Relaxed crystal structures

MgV5O10 (P1), relaxed in r2SCAN+U+rVV10:
{"group": "P1", "cell": {"a": 5.237, "b": 5.494, "c": 7.201, "alpha": 78.86, "beta": 69.87, "gamma": 62.9}, "sites": [["Mg", "1a", 0, 0, 0], ["V", "1a", 0.1389, 0.5158, 0.822], ["V", "1a", 0.4001, 0.0596, 0.2267], ["V", "1a", 0.5443, 0.5549, 0.0558], ["V", "1a", 0.7133, 0.5417, 0.6038], ["V", "1a", 0.8301, 0.0331, 0.4531], ["O", "1a", 0.0336, 0.2453, 0.4359], ["O", "1a", 0.1988, 0.8451, 0.2262], ["O", "1a", 0.3001, 0.3005, 0.042], ["O", "1a", 0.366, 0.7207, 0.8382], ["O", "1a", 0.5108, 0.3252, 0.6255], ["O", "1a", 0.5986, 0.8152, 0.4346], ["O", "1a", 0.6708, 0.2285, 0.226], ["O", "1a", 0.7615, 0.7707, 0.0334], ["O", "1a", 0.8987, 0.3342, 0.8276], ["O", "1a", 0.9424, 0.7596, 0.6211]]}

Ti2VO5 (C2/c), relaxed in r2SCAN+U+rVV10:
{"group": "C2/c", "cell": {"a": 10.059, "b": 5.102, "c": 7.075, "beta": 110.71}, "sites": [["Ti", "8f", 0.1322, 0.4855, 0.2162], ["V", "4a", 0, 0, 0], ["O", "4e", 0, 0.2123, 0.25], ["O", "8f", 0.0848, 0.3526, 0.9425], ["O", "8f", 0.195, 0.171, 0.6626]]}

TiV2O4 (Fd-3m), relaxed in r2SCAN+U+rVV10:
{"group": "Fd-3m", "origin": 2, "cell": {"a": 8.498}, "sites": [["Ti", "8a", 0.125, 0.125, 0.125], ["V", "16d", 0.5, 0.5, 0.5], ["O", "32e", 0.2504, 0.2504, 0.2504]]}

TiV2O4 (P-1), relaxed in r2SCAN+U+rVV10:
{"group": "P-1", "cell": {"a": 3.008, "b": 5.095, "c": 5.147, "alpha": 101.48, "beta": 106.15, "gamma": 91.65}, "sites": [["Ti", "1a", 0, 0, 0], ["V", "2i", 0.226, 0.7293, 0.4737], ["O", "2i", 0.1431, 0.3466, 0.2689], ["O", "2i", 0.3821, 0.1112, 0.7415]]}

ZrVO4 (P2/c), relaxed in r2SCAN+U+rVV10:
{"group": "P2/c", "cell": {"a": 4.856, "b": 5.134, "c": 5.014, "beta": 97.04}, "sites": [["Zr", "2e", 0, 0.2389, 0.25], ["V", "2f", 0.5, 0.6966, 0.25], ["O", "4g", 0.2381, 0.0798, 0.5959], ["O", "4g", 0.2543, 0.435, 0.9829]]}

TiVO4 (Pc), relaxed in r2SCAN+U+rVV10:
{"group": "Pc", "cell": {"a": 4.503, "b": 5.433, "c": 4.905, "beta": 90.9}, "sites": [["Ti", "2a", 0, 0.1766, 0], ["V", "2a", 0.4973, 0.3353, 0.5034], ["O", "2a", 0.2084, 0.1168, 0.3263], ["O", "2a", 0.2515, 0.3882, 0.8187], ["O", "2a", 0.7064, 0.3784, 0.1574], ["O", "2a", 0.7462, 0.126, 0.6483]]}
